Relaxed point defects in Sc4Ti2Zn3Cu8Be12 (I4/mmm)

Each is one defect in a periodic cell, named by the atoms that it adds and removes. Nearby atoms may have rearranged, and its site needn't be the most stable one. Unless it was free, the lattice is the bulk crystal's, which may come from another functional.

One Sc vacancy (Be48Cu32Sc15Ti8Zn12), relaxed in r2SCAN:
115
Lattice="-7.8262 -7.8262 0 7.8262 -7.8262 0 0 0 11.4233" pbc="T T T"
Zn 1.514 -14.121 0
Zn 0.015 -11.767 0
Zn -3.911 -11.716 0
Sc -1.662 -9.442 0
Sc 1.603 -9.433 0
Sc -6.146 -9.332 0
Zn 3.911 -7.83 0
Sc 6.249 -6.252 0
Sc -1.658 -6.244 0
Sc 1.604 -6.227 0
Zn -3.892 -3.921 0
Zn 0.014 -3.908 0
Sc -1.627 -1.633 0
Cu -2.003 -11.764 1.543
Cu 2.006 -11.783 1.511
Cu 3.906 -9.853 1.549
Cu -3.978 -5.878 1.477
Cu 3.92 -5.813 1.538
Cu -2.01 -3.925 1.547
Cu 2.014 -3.905 1.541
Cu -3.909 -9.82 1.555
Be -0.003 -10.585 2.042
Be 2.736 -7.834 2.041
Be 5.092 -7.839 2.033
Be -0.007 -5.093 2.041
Be 0.007 -2.734 2.034
Be -0.001 -12.912 2.05
Be -5.057 -7.827 2.058
Be -2.761 -7.843 2.082
Ti -7.801 -7.833 2.256
Ti -0.032 -7.835 2.295
Be -5.875 -9.755 2.818
Be -1.955 -9.79 2.85
Be 1.958 -9.799 2.848
Be -5.861 -5.876 2.842
Be -1.977 -5.886 2.831
Be 1.959 -5.87 2.847
Be 5.887 -5.889 2.834
Be -1.955 -1.966 2.846
Ti -3.915 -3.923 3.392
Ti 3.919 -3.931 3.403
Be 1.178 -11.753 3.643
Be -3.917 -6.651 3.642
Be 1.171 -3.91 3.649
Be -1.177 -11.744 3.668
Be -3.908 -9.01 3.671
Be 3.913 -9.006 3.655
Be 3.919 -6.664 3.651
Be -1.174 -3.923 3.653
Cu 0.011 -13.774 4.129
Cu 0.005 -9.734 4.147
Cu 1.896 -7.829 4.147
Cu 5.94 -7.835 4.132
Cu 0.002 -1.893 4.138
Cu -5.939 -7.823 4.155
Cu -1.898 -7.83 4.185
Cu 0.002 -5.935 4.15
Zn 0.005 -11.759 5.712
Sc -2.304 -10.141 5.712
Sc 2.303 -10.141 5.712
Zn -3.926 -7.833 5.712
Zn 0.015 -7.838 5.712
Zn 3.919 -7.836 5.712
Zn 7.811 -7.831 5.712
Sc -5.518 -5.528 5.712
Sc -2.31 -5.528 5.712
Sc 2.309 -5.521 5.712
Sc 5.533 -5.536 5.712
Zn -0.001 -3.913 5.712
Sc -2.3 -2.308 5.712
Sc 2.303 -2.306 5.712
Cu -1.898 -7.83 7.239
Cu 0.011 -13.774 7.294
Cu 0.005 -9.734 7.276
Cu -5.939 -7.823 7.268
Cu 1.896 -7.829 7.277
Cu 5.94 -7.835 7.291
Cu 0.002 -5.935 7.273
Cu 0.002 -1.893 7.285
Be 1.178 -11.753 7.78
Be -1.177 -11.744 7.755
Be -3.908 -9.01 7.752
Be 3.913 -9.006 7.768
Be -3.917 -6.651 7.781
Be 3.919 -6.664 7.773
Be -1.174 -3.923 7.77
Be 1.171 -3.91 7.774
Ti -3.915 -3.923 8.031
Ti 3.919 -3.931 8.021
Be -5.875 -9.755 8.605
Be -1.955 -9.79 8.574
Be 1.958 -9.799 8.576
Be -5.861 -5.876 8.581
Be -1.977 -5.886 8.592
Be 1.959 -5.87 8.576
Be 5.887 -5.889 8.59
Be -1.955 -1.966 8.577
Ti -0.032 -7.835 9.128
Ti -7.801 -7.833 9.167
Be -2.761 -7.843 9.342
Be -0.001 -12.912 9.373
Be -0.003 -10.585 9.381
Be -5.057 -7.827 9.366
Be 2.736 -7.834 9.382
Be 5.092 -7.839 9.391
Be -0.007 -5.093 9.383
Be 0.007 -2.734 9.39
Cu -2.003 -11.764 9.881
Cu 2.006 -11.783 9.912
Cu 3.906 -9.853 9.875
Cu -3.909 -9.82 9.868
Cu -3.978 -5.878 9.946
Cu 3.92 -5.813 9.885
Cu -2.01 -3.925 9.877
Cu 2.014 -3.905 9.883

One Ti vacancy (Be48Cu32Sc16Ti7Zn12), relaxed in r2SCAN:
115
Lattice="-7.8262 -7.8262 0 7.8262 -7.8262 0 0 0 11.4233" pbc="T T T"
Sc -1.574 -14.061 0.01
Sc 1.574 -14.061 0.01
Zn -3.909 -11.733 0
Zn 0 -11.745 0.006
Zn 3.909 -11.733 0
Zn -3.934 -7.819 0.004
Zn 3.934 -7.819 0.004
Zn 0 -3.889 0.006
Cu -3.935 -9.833 1.547
Cu 3.935 -9.833 1.547
Cu -3.916 -5.811 1.537
Cu 3.916 -5.811 1.537
Cu -2 -11.759 1.556
Cu 2 -11.759 1.556
Cu -2.019 -3.893 1.556
Cu 2.019 -3.893 1.556
Be -2.722 -7.826 2.046
Be 2.722 -7.826 2.046
Be 0 -5.106 2.043
Be 0 -12.901 2.105
Be 0 -10.557 2.057
Be -5.07 -7.816 2.052
Be 5.07 -7.816 2.052
Be 0 -2.795 2.053
Cu 0 -15.418 2.281
Ti 0 -7.82 2.322
Be -1.958 -9.763 2.832
Be 1.958 -9.763 2.832
Be -1.969 -5.858 2.847
Be 1.969 -5.858 2.847
Be -5.857 -5.86 2.854
Be 5.857 -5.86 2.854
Be -1.992 -1.995 2.876
Be 1.992 -1.995 2.876
Ti -3.875 -11.75 3.404
Ti 3.875 -11.75 3.404
Be -1.167 -11.699 3.658
Be 1.167 -11.699 3.658
Be -3.898 -8.992 3.653
Be 3.898 -8.992 3.653
Be -3.941 -6.656 3.657
Be 3.941 -6.656 3.657
Be -1.161 -3.903 3.665
Be 1.161 -3.903 3.665
Cu -5.938 -7.861 4.103
Cu 5.938 -7.861 4.103
Cu 0 -1.818 4.07
Cu 0 -9.711 4.16
Cu -1.907 -7.81 4.163
Cu 1.907 -7.81 4.163
Cu 0 -5.919 4.157
Zn 0 -15.578 5.655
Sc -2.26 -13.359 5.688
Sc 2.26 -13.359 5.688
Zn 0 -11.731 5.703
Sc -2.299 -10.131 5.706
Sc 2.299 -10.131 5.706
Zn -3.916 -7.82 5.711
Zn 0 -7.817 5.714
Zn 3.916 -7.82 5.711
Sc -2.31 -5.51 5.711
Sc 2.31 -5.51 5.711
Zn 0 -3.895 5.706
Sc -2.299 -2.298 5.704
Sc 2.299 -2.298 5.704
Cu -5.946 -7.813 7.246
Cu 5.946 -7.813 7.246
Cu 0 -13.741 7.289
Cu 0 -9.704 7.281
Cu -1.894 -7.818 7.272
Cu 1.894 -7.818 7.272
Cu 0 -5.924 7.274
Cu 0 -1.88 7.262
Be -1.164 -11.736 7.755
Be 1.164 -11.736 7.755
Be -3.919 -8.987 7.753
Be 3.919 -8.987 7.753
Be -3.921 -6.645 7.751
Be 3.921 -6.645 7.751
Be -1.171 -3.903 7.751
Be 1.171 -3.903 7.751
Ti -3.909 -11.734 8.014
Ti 3.909 -11.734 8.014
Be -1.956 -13.687 8.57
Be 1.956 -13.687 8.57
Be -5.877 -9.767 8.559
Be -1.96 -9.778 8.564
Be 1.96 -9.778 8.564
Be 5.877 -9.767 8.559
Be -1.965 -5.858 8.563
Be 1.965 -5.858 8.563
Ti 0 -15.645 9.109
Ti 0 -7.812 9.12
Be 0 -12.9 9.387
Be 0 -10.569 9.38
Be -5.094 -7.818 9.364
Be -2.757 -7.817 9.373
Be 2.757 -7.817 9.373
Be 5.094 -7.818 9.364
Be 0 -5.067 9.377
Be 0 -2.732 9.375
Cu -2.016 -11.737 9.869
Cu 2.016 -11.737 9.869
Cu -3.923 -9.833 9.866
Cu 3.923 -9.833 9.866
Cu -3.924 -5.806 9.87
Cu 3.924 -5.806 9.87
Cu -2.017 -3.897 9.864
Cu 2.017 -3.897 9.864
Sc -6.244 -9.403 11.414
Sc -1.613 -9.432 11.419
Sc 1.613 -9.432 11.419
Sc 6.244 -9.403 11.414
Sc -1.601 -6.211 11.412
Sc 1.601 -6.211 11.412

One Cu vacancy (Be48Cu31Sc16Ti8Zn12), relaxed in r2SCAN:
115
Lattice="-7.8262 -7.8262 0 7.8262 -7.8262 0 0 0 11.4233" pbc="T T T"
Sc -1.603 -14.042 0.027
Sc 1.603 -14.042 0.027
Zn 0 -11.74 0
Sc -6.221 -9.429 0.007
Sc 6.221 -9.429 0.007
Zn -3.916 -7.824 0
Zn 3.916 -7.824 0
Zn -3.913 -3.915 0.002
Zn 0 -3.904 0.005
Zn 3.913 -3.915 0.002
Cu -3.897 -5.813 1.545
Cu 3.897 -5.813 1.545
Cu -2.009 -11.748 1.561
Cu 2.009 -11.748 1.561
Cu -3.914 -9.844 1.551
Cu 3.914 -9.844 1.551
Cu -2.017 -3.911 1.561
Cu 2.017 -3.911 1.561
Be 0 -12.915 2.088
Be 0 -10.58 2.056
Be -5.082 -7.824 2.057
Be -2.737 -7.832 2.05
Be 2.737 -7.832 2.05
Be 5.082 -7.824 2.057
Be 0 -5.079 2.051
Be 0 -2.736 2.061
Ti 0 -7.829 2.313
Ti 0 -15.612 2.385
Be -1.957 -9.77 2.846
Be 1.957 -9.77 2.846
Be -5.861 -5.877 2.846
Be 5.861 -5.877 2.846
Be -1.957 -5.871 2.856
Be 1.957 -5.871 2.856
Be -1.966 -1.97 2.859
Be 1.966 -1.97 2.859
Ti -3.89 -11.755 3.403
Ti 3.89 -11.755 3.403
Be -1.17 -11.714 3.656
Be 1.17 -11.714 3.656
Be -3.891 -9.006 3.656
Be 3.891 -9.006 3.656
Be -3.924 -6.657 3.66
Be 3.924 -6.657 3.66
Be -1.168 -3.912 3.667
Be 1.168 -3.912 3.667
Cu 0 -9.722 4.158
Cu -5.883 -7.864 4.155
Cu 5.883 -7.864 4.155
Cu -1.895 -7.822 4.163
Cu 1.895 -7.822 4.163
Cu 0 -5.929 4.161
Cu 0 -1.88 4.179
Zn 0 -15.536 5.615
Sc -2.255 -13.376 5.683
Sc 2.255 -13.376 5.683
Zn 0 -11.746 5.701
Sc -2.294 -10.147 5.707
Sc 2.294 -10.147 5.707
Zn -3.903 -7.832 5.715
Zn 0 -7.829 5.719
Zn 3.903 -7.832 5.715
Sc -2.313 -5.52 5.713
Sc 2.313 -5.52 5.713
Zn 0 -3.908 5.713
Sc -2.307 -2.307 5.713
Sc 2.307 -2.307 5.713
Cu -5.954 -7.822 7.244
Cu 5.954 -7.822 7.244
Cu 0 -1.873 7.244
Cu 0 -13.752 7.298
Cu 0 -9.715 7.279
Cu -1.9 -7.826 7.266
Cu 1.9 -7.826 7.266
Cu 0 -5.924 7.264
Be -1.162 -11.747 7.757
Be 1.162 -11.747 7.757
Be -3.918 -8.995 7.759
Be 3.918 -8.995 7.759
Be -3.923 -6.653 7.756
Be 3.923 -6.653 7.756
Be -1.172 -3.91 7.759
Be 1.172 -3.91 7.759
Ti -3.917 -3.917 8.016
Ti 3.917 -3.917 8.016
Be -1.953 -13.698 8.577
Be 1.953 -13.698 8.577
Be -5.876 -9.775 8.56
Be -1.956 -9.785 8.562
Be 1.956 -9.785 8.562
Be 5.876 -9.775 8.56
Be -1.962 -5.868 8.565
Be 1.962 -5.868 8.565
Ti 0 -7.813 9.117
Ti 0 -0.001 9.121
Be 0 -12.904 9.391
Be 0 -10.573 9.379
Be -5.092 -7.826 9.367
Be -2.75 -7.824 9.37
Be 2.75 -7.824 9.37
Be 5.092 -7.826 9.367
Be 0 -5.079 9.374
Be 0 -2.737 9.372
Cu -2.019 -11.74 9.867
Cu 2.019 -11.74 9.867
Cu -3.917 -9.842 9.866
Cu 3.917 -9.842 9.866
Cu -3.919 -5.81 9.87
Cu 3.919 -5.81 9.87
Cu -2.017 -3.907 9.865
Cu 2.017 -3.907 9.865
Sc -1.614 -9.442 11.422
Sc 1.614 -9.442 11.422
Sc -1.603 -6.214 11.416
Sc 1.603 -6.214 11.416

One Be vacancy (Be47Cu32Sc16Ti8Zn12), relaxed in r2SCAN:
115
Lattice="-7.8262 -7.8262 0 7.8262 -7.8262 0 0 0 11.4233" pbc="T T T"
Zn 0 -11.74 0.024
Sc -6.222 -9.428 0.003
Sc -1.603 -9.442 0.012
Sc 1.603 -9.442 0.012
Sc 6.222 -9.428 0.003
Cu -2.015 -11.741 1.545
Cu 2.015 -11.741 1.545
Cu -3.93 -9.828 1.549
Cu 3.93 -9.828 1.549
Cu -3.917 -5.809 1.555
Cu 3.917 -5.809 1.555
Cu -2.019 -3.913 1.558
Cu 2.019 -3.913 1.558
Be 0 -10.534 2.033
Be -2.744 -7.832 2.047
Be 2.744 -7.832 2.047
Be 0 -5.08 2.047
Be -5.095 -7.808 2.052
Be 5.095 -7.808 2.052
Be 0 -2.746 2.052
Ti 0 -7.808 2.307
Ti 0 -0.081 2.342
Be -1.952 -5.877 2.848
Be 1.952 -5.877 2.848
Be -1.954 -9.792 2.851
Be 1.954 -9.792 2.851
Be -5.824 -5.856 2.888
Be 5.824 -5.856 2.888
Be -1.957 -1.963 2.861
Be 1.957 -1.963 2.861
Ti -3.895 -11.74 3.4
Ti 3.895 -11.74 3.4
Be -1.194 -11.733 3.667
Be 1.194 -11.733 3.667
Be -3.908 -8.999 3.658
Be 3.908 -8.999 3.658
Be -3.89 -6.672 3.666
Be 3.89 -6.672 3.666
Be -1.172 -3.92 3.664
Be 1.172 -3.92 3.664
Cu 0 -13.735 4.045
Cu 0 -9.739 4.15
Cu -5.928 -7.824 4.155
Cu -1.896 -7.831 4.155
Cu 1.896 -7.831 4.155
Cu 5.928 -7.824 4.155
Cu 0 -5.929 4.159
Cu 0 -1.908 4.177
Zn 0 -15.622 5.698
Sc -2.289 -13.35 5.696
Sc 2.289 -13.35 5.696
Zn 0 -11.754 5.7
Sc -2.31 -10.126 5.722
Sc 2.31 -10.126 5.722
Zn -3.915 -7.829 5.713
Zn 0 -7.835 5.705
Zn 3.915 -7.829 5.713
Sc -2.308 -5.525 5.711
Sc 2.308 -5.525 5.711
Zn 0 -3.916 5.712
Sc -2.301 -2.303 5.713
Sc 2.301 -2.303 5.713
Cu 0 -13.755 7.296
Cu 0 -9.725 7.261
Cu -5.936 -7.822 7.265
Cu -1.895 -7.827 7.268
Cu 1.895 -7.827 7.268
Cu 5.936 -7.822 7.265
Cu 0 -5.932 7.262
Cu 0 -1.892 7.26
Be -1.166 -11.744 7.763
Be 1.166 -11.744 7.763
Be -3.918 -8.996 7.764
Be 3.918 -8.996 7.764
Be -3.914 -6.658 7.758
Be 3.914 -6.658 7.758
Be -1.169 -3.914 7.758
Be 1.169 -3.914 7.758
Ti -3.912 -3.914 8.024
Ti 3.912 -3.914 8.024
Be -1.958 -9.787 8.568
Be 1.958 -9.787 8.568
Be -5.867 -5.867 8.568
Be -1.956 -5.87 8.568
Be 1.956 -5.87 8.568
Be 5.867 -5.867 8.568
Be -1.955 -1.955 8.567
Be 1.955 -1.955 8.567
Ti 0 -7.828 9.12
Ti 0 -0.002 9.123
Be 0 -12.902 9.404
Be 0 -10.564 9.36
Be -5.087 -7.825 9.377
Be -2.743 -7.828 9.374
Be 2.743 -7.828 9.374
Be 5.087 -7.825 9.377
Be 0 -5.084 9.371
Be 0 -2.739 9.374
Cu -2.017 -11.738 9.879
Cu 2.017 -11.738 9.879
Cu -3.913 -9.842 9.874
Cu 3.913 -9.842 9.874
Cu -3.912 -5.809 9.866
Cu 3.912 -5.809 9.866
Cu -2.012 -3.911 9.864
Cu 2.012 -3.911 9.864
Zn -3.91 -7.825 11.421
Zn 3.91 -7.825 11.421
Sc -6.193 -6.208 11.418
Sc -1.609 -6.215 11.421
Sc 1.609 -6.215 11.421
Sc 6.193 -6.208 11.418
Zn -3.901 -3.912 11.421
Zn 0 -3.913 11.422
Zn 3.901 -3.912 11.421

One Zn vacancy (Be48Cu32Sc16Ti8Zn11), relaxed in r2SCAN:
115
Lattice="-7.8262 -7.8262 0 7.8262 -7.8262 0 0 0 11.4233" pbc="T T T"
Sc -1.595 -13.975 0
Sc 1.595 -13.975 0
Zn -3.879 -11.739 0
Zn 3.879 -11.739 0
Sc -1.595 -9.504 0
Sc 1.595 -9.504 0
Sc -6.22 -9.428 0
Sc 6.22 -9.428 0
Zn -3.913 -7.826 0
Zn 3.913 -7.826 0
Sc -1.606 -6.225 0
Sc 1.606 -6.225 0
Zn 0 -3.913 0
Cu -2.022 -3.913 1.542
Cu 2.022 -3.913 1.542
Cu -1.996 -11.739 1.572
Cu 1.996 -11.739 1.572
Cu -3.915 -9.841 1.552
Cu 3.915 -9.841 1.552
Cu -3.911 -5.811 1.552
Cu 3.911 -5.811 1.552
Be -5.085 -7.82 2.042
Be -2.741 -7.832 2.042
Be 2.741 -7.832 2.042
Be 5.085 -7.82 2.042
Be 0 -5.086 2.039
Be 0 -2.74 2.039
Be 0 -12.89 2.094
Be 0 -10.588 2.094
Ti 0 -15.618 2.288
Ti 0 -7.861 2.288
Be -1.945 -13.695 2.849
Be 1.945 -13.695 2.849
Be -1.945 -9.783 2.849
Be 1.945 -9.783 2.849
Be -1.954 -5.873 2.851
Be 1.954 -5.873 2.851
Be -1.954 -1.953 2.851
Be 1.954 -1.953 2.851
Ti -3.895 -3.913 3.408
Ti 3.895 -3.913 3.408
Be -1.173 -11.739 3.672
Be 1.173 -11.739 3.672
Be -3.914 -8.997 3.657
Be 3.914 -8.997 3.657
Be -3.912 -6.656 3.657
Be 3.912 -6.656 3.657
Be -1.169 -3.913 3.654
Be 1.169 -3.913 3.654
Cu -5.932 -7.824 4.148
Cu -1.894 -7.829 4.148
Cu 1.894 -7.829 4.148
Cu 5.932 -7.824 4.148
Cu 0 -5.933 4.139
Cu 0 -1.894 4.139
Cu 0 -13.763 4.194
Cu 0 -9.716 4.194
Zn 0 -11.739 5.712
Sc -2.31 -10.134 5.712
Sc 2.31 -10.134 5.712
Zn -3.913 -7.826 5.712
Zn 0 -7.799 5.712
Zn 3.913 -7.826 5.712
Sc -5.516 -5.519 5.712
Sc -2.3 -5.525 5.712
Sc 2.3 -5.525 5.712
Sc 5.516 -5.519 5.712
Zn 0 -3.913 5.712
Sc -2.3 -2.302 5.712
Sc 2.3 -2.302 5.712
Zn 0 -0.027 5.712
Cu 0 -13.763 7.229
Cu 0 -9.716 7.229
Cu -5.932 -7.824 7.275
Cu -1.894 -7.829 7.275
Cu 1.894 -7.829 7.275
Cu 5.932 -7.824 7.275
Cu 0 -5.933 7.284
Cu 0 -1.894 7.284
Be -1.173 -11.739 7.751
Be 1.173 -11.739 7.751
Be -3.914 -8.997 7.767
Be 3.914 -8.997 7.767
Be -3.912 -6.656 7.767
Be 3.912 -6.656 7.767
Be -1.169 -3.913 7.769
Be 1.169 -3.913 7.769
Ti -3.895 -3.913 8.016
Ti 3.895 -3.913 8.016
Be -1.945 -13.695 8.574
Be 1.945 -13.695 8.574
Be -1.945 -9.783 8.574
Be 1.945 -9.783 8.574
Be -1.954 -5.873 8.573
Be 1.954 -5.873 8.573
Be -1.954 -1.953 8.573
Be 1.954 -1.953 8.573
Ti 0 -15.618 9.136
Ti 0 -7.861 9.136
Be 0 -12.89 9.33
Be 0 -10.588 9.33
Be -5.085 -7.82 9.381
Be -2.741 -7.832 9.381
Be 2.741 -7.832 9.381
Be 5.085 -7.82 9.381
Be 0 -5.086 9.385
Be 0 -2.74 9.385
Cu -1.996 -11.739 9.851
Cu 1.996 -11.739 9.851
Cu -3.915 -9.841 9.871
Cu 3.915 -9.841 9.871
Cu -3.911 -5.811 9.871
Cu 3.911 -5.811 9.871
Cu -2.022 -3.913 9.881
Cu 2.022 -3.913 9.881
